Relaxed structures from a DFT study of the aqueous equilibrium [Ca(OH)(H2O)6]⁺ ⇌ [Ca(OH)2(H2O)5] + H⁺

They can include metastable forms and fragments. Learned potentials proposed many of the starting structures.

A dissolved species (1 Ca, 13 H and 7 O atoms, charge +1, singlet), relaxed in B3LYP-D4 in a continuum of water:
21
pbc="F F F"
Ca -0.11 0.063 0.029
O 0.253 1.387 -1.949
O -0.427 -2.097 -1.063
O -0.954 1.818 1.258
O -2.406 -0.044 -0.74
O 1.569 1.579 1.3
O -0.214 -1.268 2.027
O 2.109 -0.77 -0.521
H -0.369 2.073 -2.239
H 1.13 1.712 -2.207
H -1.293 -2.52 -1.167
H 0.211 -2.825 -1.013
H -1.501 1.785 2.054
H -3.03 0.682 -0.59
H -2.748 -0.53 -1.507
H 2.017 2.282 0.807
H 0.619 1.908 1.462
H -0.137 -0.904 2.922
H 0.055 -2.197 2.102
H 2.897 -0.524 -0.013
H 2.328 -1.611 -0.95

A dissolved species (1 Ca, 11 H and 6 O atoms, charge +1, singlet), relaxed in B3LYP-D4 in a continuum of water:
18
pbc="F F F"
Ca -0.141 0.219 -0.267
O 1.039 1.912 0.951
O -0.852 1.487 -1.859
O -0.868 -1.812 -1.308
O -2.123 0.436 1.078
O 0.413 -1.205 1.615
O 2.056 -0.4 -1.047
H 2.821 0.194 -1.012
H -0.757 -2.718 -0.981
H -2.181 0.267 2.031
H 1.17 2.835 0.686
H -0.208 -1.586 2.254
H -1.203 2.071 -2.54
H -2.83 1.071 0.885
H 2.211 -0.972 -1.815
H 1.229 -1.719 1.71
H 1.496 1.816 1.801
H -1.275 -1.897 -2.184

A dissolved species (1 Ca, 13 H and 7 O atoms, charge +1, singlet), relaxed in B3LYP-D4 in a continuum of water:
21
pbc="F F F"
Ca -0.155 -0.058 -0.045
O -1.519 1.513 1.2
O -0.846 -1.854 1.413
O -2.077 -0.456 -1.205
O 1.871 -1.341 -0.371
O 0.786 1.961 -0.966
O 1.187 0.422 1.95
O 0.021 -0.582 -2.64
H -2.37 1.818 0.848
H -1.187 2.245 1.741
H -1.54 -2.49 1.181
H -0.27 -2.317 2.041
H -2.752 -1.143 -1.13
H 2.341 -1.835 0.317
H 2.065 -1.801 -1.202
H 1.016 2.739 -0.435
H 1.373 1.991 -1.737
H 0.81 0.877 2.719
H 2.101 0.74 1.891
H -0.944 -0.601 -2.327
H 0.088 0.173 -3.244

A dissolved species (1 Ca, 13 H and 7 O atoms, charge +1, singlet), relaxed in B3LYP-D4 in a continuum of water:
21
pbc="F F F"
Ca -0.154 -0.033 0.062
O 0.304 1.457 1.9
O 1.279 1.169 -1.473
O -2.377 -0.092 -0.387
O 0.073 -1.86 -1.517
O 2.045 -0.894 0.704
O -0.654 -1.665 1.783
O -1.419 2.271 -0.493
H -0.154 2.304 2.018
H 0.594 1.192 2.786
H 0.972 1.942 -1.971
H 1.968 0.764 -2.021
H -2.916 -0.555 -1.041
H -0.636 -2.077 -2.142
H 0.897 -2.056 -1.989
H 2.276 -1.834 0.641
H 2.864 -0.418 0.496
H -0.089 -1.868 2.545
H -1.561 -1.83 2.084
H -1.284 2.615 -1.388
H -2.028 1.467 -0.598

A dissolved species (1 Ca, 9 H and 5 O atoms, charge +1, singlet), relaxed in B3LYP-D4 in a continuum of water:
15
pbc="F F F"
Ca 0.24 0.211 0.14
O -1.73 -0.369 1.319
O 1.62 1.522 1.081
O 1.081 -1.876 0.903
O -1.102 1.824 -0.976
O 0.654 -0.63 -2.032
H -1.814 -1.079 1.974
H -1.905 1.664 -1.495
H 1.87 -2.009 1.451
H 2.267 2.115 1.476
H 1.206 -1.393 -2.262
H -2.522 0.181 1.425
H 0.456 -0.184 -2.87
H -1.065 2.784 -0.84
H 0.744 -2.764 0.706

A dissolved species with 12 outer waters (1 Ca, 37 H and 19 O atoms, charge +1, singlet), relaxed in B3LYP-D4 in a continuum of water:
57
pbc="F F F"
Ca -0.8 0.694 0.293
O 0.297 2.502 1.539
O 0.378 1.4 -1.768
O -3.064 0.08 0.158
O -0.865 -1.455 -1.011
O 1.455 -0.356 0.5
O -1.151 0.008 2.574
O -1.876 2.84 -0.408
H 0.919 2.933 0.912
H 0.862 2.232 2.297
H -0.232 1.799 -2.429
H 0.836 0.645 -2.196
H -3.726 0.763 0.336
H -1.683 -1.469 -1.563
H -0.096 -1.516 -1.617
H 1.522 -1.157 1.069
H 2.216 0.217 0.751
H -0.437 -0.285 3.183
H -1.843 -0.692 2.598
H -1.889 2.905 -1.392
H -1.393 3.625 -0.11
O 2.048 1.62 3.517
H 2.26 2.121 4.319
H 1.737 0.73 3.817
O 1.6 -1.029 -2.165
H 1.792 -0.887 -1.209
H 2.398 -1.439 -2.568
O -3.329 -1.036 -2.081
H -3.33 -0.556 -1.148
H -4.01 -1.724 -2.043
O 1.017 -0.835 4.079
H 1.236 -1.579 3.464
H 0.935 -1.221 4.964
O -1.656 2.616 -3.146
H -2.347 2.001 -3.514
H -1.585 3.354 -3.77
O 1.4 -2.62 2.088
H 2.076 -3.309 2.015
H 0.565 -3.004 1.713
O -3.15 -1.819 1.995
H -2.507 -2.476 1.661
H -3.205 -1.128 1.261
O -0.955 -3.331 0.944
H -1.052 -4.224 0.579
H -0.916 -2.723 0.16
O -3.54 0.872 -3.975
H -3.337 0.465 -4.831
H -3.493 0.128 -3.315
O 2.137 3.17 -0.482
H 1.594 2.57 -1.041
H 2.748 2.574 0
O 3.821 -2.149 -3.386
H 3.963 -3.082 -3.159
H 4.647 -1.71 -3.127
O 3.481 1.374 1.217
H 4.393 1.065 1.315
H 3.132 1.511 2.131

A dissolved species with 12 outer waters (1 Ca, 37 H and 19 O atoms, charge +1, singlet), relaxed in B3LYP-D4 in a continuum of water:
57
pbc="F F F"
Ca -0.046 -0.62 -0.176
O 0.767 0.943 1.523
O 1.713 0.824 -1.443
O -2.327 -1.163 -0.174
O 0.005 -1.854 -2.241
O 2.202 -1.768 0.068
O -0.263 -2.056 1.777
O -1.276 1.343 -1.073
H 0.625 1.909 1.393
H 0.58 0.775 2.482
H 1.409 1.749 -1.595
H 2.497 0.906 -0.865
H -2.561 -2.093 -0.054
H -0.793 -1.91 -2.821
H 0.742 -1.602 -2.837
H 2.603 -2.221 -0.716
H 2.837 -1.058 0.308
H 0.529 -2.456 2.196
H -0.871 -1.806 2.508
H -0.785 2.061 -1.524
H -2.021 1.061 -1.654
O 3.399 0.618 0.802
H 4.124 0.919 1.368
H 2.558 0.828 1.273
O -2.249 -1.943 -3.829
H -2.073 -1.591 -4.714
H -2.742 -1.224 -3.354
O -3.417 0.152 1.816
H -3.019 -0.359 1.033
H -3.122 1.075 1.675
O 0.212 3.625 1.069
H -0.762 3.498 1.178
H 0.469 4.326 1.687
O -2.36 2.702 1.034
H -3.063 3.292 0.724
H -2.048 2.217 0.227
O 2.196 -3.214 2.392
H 2.758 -2.747 3.028
H 2.343 -2.75 1.532
O -3.313 -0.066 -2.213
H -3.008 -0.58 -1.352
H -4.253 0.138 -2.105
O -1.972 -1.022 3.7
H -2.531 -1.504 4.327
H -2.586 -0.554 3.06
O 0.276 0.436 4.147
H 0.086 1.241 4.651
H -0.58 -0.058 4.111
O 3.283 -2.946 -2.158
H 4.251 -2.969 -2.137
H 3.052 -2.215 -2.776
O 0.571 3.307 -1.621
H 0.517 3.627 -0.689
H 0.742 4.079 -2.18
O 2.252 -0.814 -3.523
H 2.132 -0.081 -2.866
H 2.31 -0.405 -4.399

A dissolved species with 12 outer waters (1 Ca, 35 H and 18 O atoms, charge +1, singlet), relaxed in B3LYP-D4 in a continuum of water:
54
pbc="F F F"
Ca 0.356 0.574 0.439
O 1.961 2.167 1.279
O -0.229 1.863 -1.356
O -0.892 -1.324 -0.201
O -1.478 1.429 1.689
O 1.032 -0.782 2.382
O 2.258 -0.369 -0.756
H 2.939 0.336 -0.86
H -0.641 -2.243 0.037
H -2.053 0.728 2.084
H 2.752 2.192 0.698
H 0.313 -1.333 2.772
H -1.031 2.382 -1.183
H -2.063 1.956 1.09
H 2.043 -0.682 -1.676
H 1.687 -1.439 2.051
H 2.277 1.932 2.182
H -1.515 -1.363 -0.962
O -2.574 -1.03 -2.345
H -1.907 -0.513 -2.877
H -2.871 -1.757 -2.911
O -0.618 0.431 -3.415
H -0.742 0.997 -4.191
H -0.477 1.062 -2.597
O -4.391 0.772 -1.353
H -3.777 0.086 -1.715
H -4.918 0.311 -0.684
O 0.108 -3.686 0.816
H 1.061 -3.432 0.81
H 0.058 -4.583 0.453
O -0.972 -2.54 3.056
H -0.671 -3.112 2.31
H -0.94 -3.092 3.852
O 2.59 -2.511 0.897
H 2.649 -1.792 0.219
H 3.486 -2.857 1.017
O -2.939 -0.625 2.77
H -3.607 -0.943 2.144
H -2.294 -1.367 2.852
O 2.492 1.096 3.774
H 1.926 0.361 3.44
H 1.98 1.507 4.487
O 3.707 1.957 -0.858
H 4.611 2.206 -1.098
H 3.095 2.476 -1.452
O 1.807 3.181 -2.305
H 1.713 4.118 -2.081
H 0.978 2.726 -1.924
O -2.901 2.768 -0.233
H -3.482 2.075 -0.64
H -3.487 3.511 -0.028
O 1.569 -1.152 -3.245
H 0.752 -0.604 -3.388
H 1.265 -2.072 -3.264

A dissolved species with 12 outer waters (1 Ca, 35 H and 18 O atoms, charge +1, singlet), relaxed in B3LYP-D4 in a continuum of water:
54
pbc="F F F"
Ca 0.144 0.411 -0.446
O 1.094 2.453 0.513
O -0.502 1.779 -2.112
O -0.564 -1.666 -1.384
O -1.816 0.821 0.912
O 0.95 -0.693 1.601
O 2.379 -0.059 -1.272
H 2.968 0.71 -1.073
H -0.165 -2.448 -0.915
H -1.67 1.012 1.876
H 0.511 3.2 0.241
H 0.293 -1.344 1.953
H -1.179 1.636 -2.786
H -2.368 1.581 0.59
H 2.491 -0.248 -2.242
H 1.737 -1.236 1.368
H 1.133 2.418 1.494
H -1.537 -1.859 -1.434
O -1.439 1.299 3.561
H -1.861 2.126 3.838
H -0.47 1.486 3.566
O 3.632 2.264 -0.55
H 4.286 2.192 0.162
H 2.781 2.481 -0.1
O 2.914 -2.177 0.353
H 2.896 -1.451 -0.32
H 3.844 -2.339 0.566
O 1.241 1.554 3.116
H 1.279 0.665 2.682
H 1.976 1.586 3.747
O -3.153 -1.513 1.223
H -3.944 -1.396 1.77
H -2.761 -0.607 1.107
O -3.169 3.01 0.024
H -2.363 3.51 -0.265
H -3.543 3.527 0.754
O -3.233 -2.138 -1.432
H -3.354 -1.997 -0.462
H -3.444 -3.072 -1.584
O 2.577 -0.597 -3.912
H 3.251 -1.269 -4.095
H 1.707 -1.057 -4.045
O -0.873 -2.617 2.258
H -1.763 -2.291 1.973
H -0.984 -2.961 3.156
O 0.552 -3.673 0.072
H 1.444 -3.282 0.19
H 0.071 -3.442 0.897
O -0.766 3.946 -0.822
H -0.676 3.121 -1.454
H -0.599 4.736 -1.357
O 0.104 -1.712 -4.054
H -0.135 -1.743 -3.095
H 0.076 -2.634 -4.352

A dissolved species with 12 outer waters (1 Ca, 39 H and 20 O atoms, charge +1, singlet), relaxed in B3LYP-D4 in a continuum of water:
60
pbc="F F F"
Ca 0.09 -0.059 0.486
O 1.103 1.834 1.859
O 2.212 0.534 -0.667
O -2.348 -0.576 0.235
O 0.27 -2.373 -0.413
O 1.814 -1.311 1.917
O -0.863 -0.213 2.764
O -1.559 1.894 0.326
H 0.401 2.453 2.171
H 1.491 1.452 2.682
H 2.529 1.455 -0.508
H 2.231 0.388 -1.64
H -2.746 -0.954 1.032
H -0.511 -2.558 -0.984
H 1.072 -2.543 -0.974
H 1.455 -2.207 2.099
H 2.652 -1.458 1.423
H -0.223 -0.033 3.47
H -1.265 -1.088 2.988
H -1.721 2.251 -0.573
H -2.116 1.059 0.361
O -0.494 0.098 -2.063
H -1.09 -0.66 -2.233
H -1.041 0.895 -2.275
O -1.084 3.391 2.502
H -1.01 4.331 2.28
H -1.42 2.951 1.681
O 1.938 0.361 4.025
H 2.799 0.457 4.456
H 2.043 -0.359 3.353
O 2.831 3.061 0.173
H 3.716 3.151 0.558
H 2.255 2.74 0.912
O 2.519 -2.694 -1.93
H 2.378 -1.922 -2.52
H 3.164 -2.373 -1.264
O -2.788 3.939 -4.411
H -2.29 4.768 -4.338
H -2.551 3.589 -5.284
O 3.912 -1.405 0.15
H 4.84 -1.169 0.297
H 3.457 -0.582 -0.162
O -4.196 0.51 -1.392
H -4.488 -0.184 -2.001
H -3.557 0.056 -0.765
O -1.894 -2.715 3.146
H -1.117 -3.194 2.767
H -1.957 -3.017 4.065
O -2.08 -2.207 -1.737
H -2.855 -2.735 -1.973
H -2.325 -1.639 -0.925
O -2.227 2.179 -2.346
H -3.045 1.657 -2.158
H -2.429 2.795 -3.087
O 1.864 -0.321 -3.26
H 0.919 -0.143 -3.013
H 2.023 0.118 -4.108
O 0.357 -3.69 1.933
H 0.668 -4.606 1.899
H 0.286 -3.38 0.993

A dissolved species with 12 outer waters (1 Ca, 39 H and 20 O atoms, charge +1, singlet), relaxed in B3LYP-D4 in a continuum of water:
60
pbc="F F F"
Ca -0.412 -0.276 0.567
O -0.245 -0.194 3.098
O 0.985 0.6 -1.346
O -2.642 0.54 1.147
O 0.303 -2.291 -0.855
O 1.88 -0.83 1.365
O -1.54 -2.428 1.113
O -0.034 2.169 0.946
H -0.809 0.4 3.661
H 0.666 0.006 3.362
H 0.89 1.57 -1.462
H 0.746 0.232 -2.229
H -3.248 -0.06 1.603
H -0.085 -2.465 -1.741
H 1.252 -2.541 -0.937
H 2.058 -1.637 1.87
H 2.57 -0.786 0.659
H -1.351 -2.732 2.031
H -0.944 -2.932 0.528
H 0.007 2.691 0.116
H -0.79 2.545 1.459
O -2.169 -0.052 -1.263
H -2.611 0.29 -0.418
H -2.084 0.69 -1.899
O -0.886 -2.659 -3.345
H -0.786 -3.455 -3.888
H -1.845 -2.604 -3.089
O -1.799 1.441 4.613
H -2.051 2.056 3.876
H -1.264 1.972 5.222
O 3.505 -0.258 -0.772
H 4.009 0.5 -0.391
H 2.651 0.133 -1.084
O -3.364 -2.175 -2.409
H -2.998 -1.38 -1.935
H -3.615 -2.795 -1.707
O 0.171 -0.216 -3.852
H 0.803 -0.233 -4.586
H -0.207 -1.13 -3.788
O 0.14 3.239 -1.601
H -0.503 2.91 -2.275
H 0.631 3.965 -2.013
O 2.993 -2.934 -1.198
H 3.366 -2.04 -1.034
H 3.357 -3.491 -0.493
O 4.609 1.94 0.491
H 3.825 2.032 1.089
H 4.602 2.736 -0.063
O 2.438 1.837 2.175
H 1.589 2.128 1.771
H 2.376 0.863 2.092
O -0.925 -2.773 3.778
H -0.134 -3.299 3.969
H -0.599 -1.849 3.657
O -1.53 1.831 -3.236
H -2.128 2.126 -3.939
H -0.951 1.137 -3.636
O -2.32 2.725 2.32
H -2.987 3.384 2.082
H -2.566 1.827 1.826

A dissolved species (1 Ca, 14 H and 8 O atoms, singlet), relaxed in B3LYP-D4 in a continuum of water:
23
pbc="F F F"
Ca -0.003 -0.019 -0.018
O 1.737 -0.213 -1.925
O -2.256 -1.305 -0.023
O 2.026 0.772 1.065
O -0.066 2.389 -0.945
O -1.281 1.261 1.6
O -1.561 0.451 -1.768
O 0.344 -1.582 2.004
O 0.964 -2.163 -0.437
H -0.449 -2.031 2.331
H -0.712 1.832 -1.484
H -1.511 0.933 2.483
H -2.953 -0.987 0.57
H 2.643 0.071 -1.738
H 0.468 -2.87 -0.872
H 2.098 0.764 2.032
H -1.429 0.136 -2.673
H 0.646 2.628 -1.556
H -2.255 -0.673 -0.81
H 1.639 -1.124 -1.501
H 0.619 -2.085 1.174
H -1.163 2.218 1.704
H 2.455 1.596 0.785

A dissolved species (1 Ca, 10 H and 6 O atoms, singlet), relaxed in B3LYP-D4 in a continuum of water:
17
pbc="F F F"
Ca -0.404 -0.297 0.159
O 0.656 1.579 -1.267
O -1.704 0.585 -1.509
O 1.843 -0.602 1.033
O -1.432 -1.66 1.495
O 0.383 -1.872 -1.509
O -0.704 1.596 1.638
H -2.501 1.128 -1.46
H 0.169 -1.78 -2.45
H 2.543 0.048 0.866
H -1.979 -2.232 2.045
H 1.243 1.343 -2.001
H -0.275 2.455 1.505
H -0.286 1.391 -1.592
H -0.822 1.515 2.598
H 2.006 -0.923 1.934
H 1.265 -2.274 -1.485

A dissolved species (1 Ca, 14 H and 8 O atoms, singlet), relaxed in B3LYP-D4 in a continuum of water:
23
pbc="F F F"
Ca 0.038 0.054 0.008
O -0.217 -2.066 -1.074
O -1.932 -0.233 -1.638
O 0.653 1.344 2.153
O 0.838 1.152 -2.21
O -1.969 0.028 1.391
O 0.059 2.437 -0.11
O 0.54 -2.049 1.389
O 2.473 -0.083 -0.029
H 0.374 -2.403 -1.762
H -2.809 -0.421 -1.273
H -1.428 -1.108 -1.61
H 1.591 1.428 2.379
H 0.484 2.023 1.426
H 0.182 1.134 -2.923
H 0.538 1.884 -1.584
H -1.903 -0.038 2.356
H -2.749 -0.496 1.152
H -0.748 2.969 -0.147
H -0.149 -2.366 1.992
H 0.264 -2.36 0.469
H 2.943 -0.089 -0.877
H 2.926 -0.742 0.519

A dissolved species (1 Ca, 10 H and 6 O atoms, singlet), relaxed in B3LYP-D4 in a continuum of water:
17
pbc="F F F"
Ca 0.393 -0.308 0.15
O -0.464 -1.439 -1.777
O 2.15 -1.507 0.502
O -0.942 -1.456 1.774
O 0.422 1.808 1.128
O 1.432 1.497 -1.238
O -1.771 1.025 -0.004
H 2.957 -1.99 0.711
H -1.142 1.618 0.503
H 0.009 -2.09 -2.318
H 0.955 1.93 -1.961
H 0.659 2.224 1.966
H -1.898 -1.351 1.899
H -0.715 -2.301 2.193
H -2.002 1.508 -0.811
H 1.175 1.985 -0.404
H -1.218 -1.151 -2.315

A dissolved species (1 Ca, 12 H and 7 O atoms, singlet), relaxed in B3LYP-D4 in a continuum of water:
20
pbc="F F F"
Ca -0.254 -0.009 -0.111
O -0.053 -1.464 -2.302
O 2.029 -0.9 -0.138
O -1.307 -1.744 0.948
O -1.708 1.554 1.083
O -1.512 0.589 -1.941
O 1.173 1.959 -0.111
O 0.205 -0.343 2.488
H -0.651 -0.655 -2.453
H 0.743 -1.307 -2.832
H 2.191 -1.801 -0.459
H 2.625 -0.789 0.618
H -1.164 -2.686 0.787
H -1.811 1.485 2.045
H -2.6 1.727 0.743
H -1.479 1.398 -2.468
H 0.839 2.864 -0.211
H 2.064 1.969 -0.492
H -0.376 -1.078 2.101
H 1.047 -0.768 2.706

A dissolved species (1 Ca, 10 H and 6 O atoms, singlet), relaxed in B3LYP-D4 in a continuum of water:
17
pbc="F F F"
Ca 0.428 0.019 0.191
O -0.373 -1.008 2.077
O 0.096 0.67 -2.127
O 0.469 -2.16 -0.875
O -0.202 2.276 0.752
O -2.143 -0.271 0.378
O 2.556 0.412 0.392
H -0.36 -0.718 2.998
H -0.187 1.559 -2.392
H -0.279 0.074 -2.795
H 0.375 -2.959 -0.333
H 1.117 -2.393 -1.558
H 0.395 3.04 0.753
H -1.097 2.646 0.703
H -1.691 -0.656 1.2
H -2.567 -1.019 -0.069
H 3.464 0.487 0.705

A dissolved species (1 Ca, 12 H and 7 O atoms, singlet), relaxed in B3LYP-D4 in a continuum of water:
20
pbc="F F F"
Ca 0.096 0.269 0.05
O 1.498 -1.526 -0.858
O -2.408 1.082 0.125
O -0.534 1.743 1.71
O -0.88 -1.628 1.199
O -0.914 -0.308 -2.356
O 0.579 1.674 -1.683
O 2.191 0.301 1.283
H 1.212 -2.096 -1.589
H 2.116 -2.064 -0.34
H -3.044 0.445 0.482
H -1.885 1.433 0.924
H -0.524 1.587 2.663
H -0.711 -2.559 0.986
H -1.735 -1.619 1.656
H -0.36 0.541 -2.356
H -0.422 -0.939 -2.902
H 0.296 2.588 -1.815
H 3.056 0.051 0.921
H 2.371 1.026 1.901

A dissolved species with 12 outer waters (1 Ca, 38 H and 20 O atoms, singlet), relaxed in B3LYP-D4 in a continuum of water:
59
pbc="F F F"
Ca -0.605 0.068 -0.209
O 1.364 -0.43 -1.748
O -2.885 -1.273 -0.5
O 1.104 1.244 1.063
O -0.556 2.372 -1.436
O -2.206 1.428 1.114
O -1.862 0.317 -2.234
O -0.504 -1.331 1.906
O 0.133 -2.27 -0.429
H -1.339 -1.633 2.34
H -1.068 1.714 -2.007
H -1.713 1.803 1.886
H -3.617 -0.911 0.032
H 2.294 -0.339 -1.431
H -0.54 -2.854 -0.816
H 1.575 0.677 1.714
H -1.592 -0.133 -3.046
H 0.225 2.665 -1.954
H -2.739 -0.673 -1.3
H 1.048 -1.329 -1.436
H -0.293 -1.972 1.164
H -2.497 2.228 0.608
H 1.8 1.729 0.546
O 1.368 0.659 -4.212
H 2.108 0.29 -4.716
H 1.35 0.147 -3.362
O 1.753 2.977 -2.85
H 1.699 2.202 -3.467
H 1.865 3.763 -3.405
O -2.878 -2.007 3.12
H -3.186 -2.895 2.884
H -3.494 -1.39 2.656
O 3.779 -1.817 1.295
H 3.244 -2.553 0.898
H 3.168 -1.4 1.942
O 1.877 -0.621 2.93
H 0.968 -0.968 2.732
H 1.895 -0.413 3.876
O 3.04 2.432 -0.428
H 3.493 1.574 -0.59
H 2.636 2.666 -1.293
O 3.947 -0.148 -0.796
H 4.685 -0.43 -1.356
H 3.947 -0.759 -0.005
O -2.702 3.644 -0.432
H -2.499 4.462 0.045
H -1.853 3.374 -0.867
O -2.365 -3.837 -1.246
H -2.658 -2.947 -0.931
H -2.503 -4.427 -0.49
O -4.31 -0.164 1.678
H -5.112 0.302 1.958
H -3.61 0.528 1.556
O 2.226 -3.717 0.109
H 1.947 -4.414 0.721
H 1.381 -3.183 -0.096
O -0.476 2.422 2.989
H 0.203 2.163 2.322
H -0.462 3.391 3.007

A dissolved species with 12 outer waters (1 Ca, 38 H and 20 O atoms, singlet), relaxed in B3LYP-D4 in a continuum of water:
59
pbc="F F F"
Ca -0.288 -0.432 -0.885
O 1.354 -0.727 -2.979
O -2.297 -1.638 -1.412
O 1.745 0.425 0.161
O 0.653 3.177 -2.1
O -1.357 0.955 0.785
O -1.027 1.221 -2.303
O -0.324 -2.112 1.063
O 0.915 -2.565 -1.185
H 0.237 -2.016 1.865
H 0.004 2.4 -2.239
H -1.041 0.789 1.704
H -2.555 -2.308 -0.739
H 2.094 -0.119 -2.775
H 0.47 -3.286 -1.651
H 2.36 -0.217 0.596
H -1.031 0.936 -3.231
H 1.534 2.754 -2.089
H -3.115 -1.107 -1.581
H 1.432 -1.541 -2.402
H 0.249 -2.53 0.355
H -1.164 1.906 0.627
H 1.639 1.157 0.825
O -4.526 -0.099 -1.869
H -4.149 0.818 -1.772
H -5.165 -0.189 -1.146
O -0.5 -0.245 -4.945
H -0.071 0.284 -5.634
H 0.217 -0.442 -4.297
O -0.419 3.555 0.326
H -0.868 4.412 0.371
H 0.015 3.51 -0.573
O -2.665 -3.42 0.711
H -3.348 -3.107 1.323
H -1.826 -2.991 1.017
O 3.375 -1.368 1.427
H 4.287 -1.113 1.627
H 3.424 -2.138 0.789
O 2.956 1.407 -2.057
H 3.912 1.538 -1.972
H 2.644 1.088 -1.172
O -3.284 2.299 -1.735
H -2.365 1.892 -1.965
H -3.198 2.614 -0.823
O -0.258 0.6 3.294
H 0.292 -0.21 3.378
H -0.747 0.705 4.142
O 3.219 -3.363 -0.323
H 3.85 -3.292 -1.055
H 2.316 -3.078 -0.711
O 1.416 2.395 2.028
H 0.788 2.943 1.505
H 0.834 1.846 2.603
O 1.356 -1.645 3.208
H 2.185 -1.573 2.671
H 1.524 -2.31 3.891
O -1.651 0.899 5.67
H -1.446 1.73 6.127
H -2.611 0.931 5.53

A dissolved species with 12 outer waters (1 Ca, 36 H and 19 O atoms, singlet), relaxed in B3LYP-D4 in a continuum of water:
56
pbc="F F F"
Ca -1.045 -0.112 -0.15
O -0.502 -1.024 -2.432
O 1.133 -1.196 0.208
O -1.856 -1.935 0.971
O -2.258 1.252 1.386
O -2.575 0.438 -1.82
O 0.421 1.808 -0.345
O -0.664 -1.647 3.333
H -1.323 -0.493 -2.609
H 0.241 -0.681 -2.976
H 1.129 -2.033 -0.311
H 1.483 -1.425 1.104
H -2.802 -1.98 1.17
H -1.901 1.276 2.303
H -2.527 2.175 1.157
H -3.452 0.031 -1.836
H 0.15 2.63 -0.832
H 1.293 1.537 -0.725
H -1.119 -1.779 2.442
H 0.295 -1.729 3.15
O -1.03 -4.315 0.381
H -0.593 -4.665 1.171
H -1.373 -3.387 0.647
O -2.854 2.946 -2.041
H -2.776 1.906 -1.992
H -3.469 3.158 -2.758
O 3.245 0.777 2.877
H 3.563 1.052 3.75
H 2.465 1.365 2.686
O 2.816 -3.009 -3.172
H 2.777 -3.633 -3.912
H 2.095 -3.289 -2.562
O -3.103 3.723 0.548
H -3.073 3.52 -0.422
H -2.441 4.42 0.677
O 2.724 0.593 -1.192
H 2.536 0.321 -2.118
H 2.312 -0.125 -0.657
O 1.92 -0.466 -3.652
H 2.106 -0.149 -4.548
H 2.289 -1.385 -3.602
O 2.079 -1.648 2.721
H 2.571 -0.794 2.858
H 2.728 -2.358 2.841
O 0.664 -3.35 -1.495
H 0.086 -3.824 -0.841
H 0.08 -2.687 -1.922
O -0.941 0.97 3.766
H -0.846 -0.025 3.692
H -1.246 1.157 4.666
O 1.06 2.28 2.339
H 0.806 2.146 1.397
H 0.347 1.852 2.864
O -0.408 4.014 -1.698
H 0.072 4.115 -2.533
H -1.309 3.68 -1.95

A dissolved species with 12 outer waters (1 Ca, 36 H and 19 O atoms, singlet), relaxed in B3LYP-D4 in a continuum of water:
56
pbc="F F F"
Ca -0.219 -0.276 -0.173
O 0.113 -2.751 -3.278
O 1.785 -1.67 -0.054
O -1.502 -1.978 0.676
O -1.48 1.81 0.012
O -1.009 -0.582 -2.301
O 1.431 1.373 -1
O 0.174 0.27 2.144
H -0.334 -1.917 -2.916
H 0.953 -2.427 -3.673
H 1.576 -2.592 -0.365
H 2.047 -1.751 0.894
H -1.934 -2.613 0.089
H -1.189 2.326 0.8
H -2.451 1.619 0.113
H -0.824 0.122 -2.938
H 0.962 1.963 -1.635
H 2.167 0.931 -1.479
H 0.166 1.229 2.365
H 0.941 -0.153 2.575
O -3.362 -0.873 2.132
H -2.893 -0.426 2.853
H -2.631 -1.322 1.581
O -0.22 -3.255 2.538
H -0.746 -2.77 1.806
H -0.788 -3.228 3.322
O -0.159 2.973 2.141
H -0.368 3.634 2.84
H 0.704 3.233 1.739
O -0.433 2.936 -2.278
H -0.944 2.658 -1.48
H -0.326 3.895 -2.191
O 2.216 3.307 0.801
H 2.965 2.987 1.327
H 2.021 2.578 0.163
O -4.027 0.939 0.158
H -3.945 0.374 -0.652
H -3.871 0.312 0.907
O 2.591 -1.804 -4.222
H 2.505 -1.162 -4.943
H 2.89 -1.276 -3.443
O 1.001 -4.029 -1.089
H 1.711 -4.625 -1.372
H 0.656 -3.615 -1.932
O 3.292 -0.43 -1.934
H 4.236 -0.352 -1.728
H 2.892 -0.96 -1.197
O -3.602 -0.673 -2.033
H -3.996 -0.37 -2.864
H -2.593 -0.635 -2.182
O 2.007 -1.764 2.677
H 1.221 -2.376 2.741
H 2.7 -2.146 3.235
O -0.852 4.76 4.142
H -0.136 4.931 4.775
H -1.089 5.638 3.803
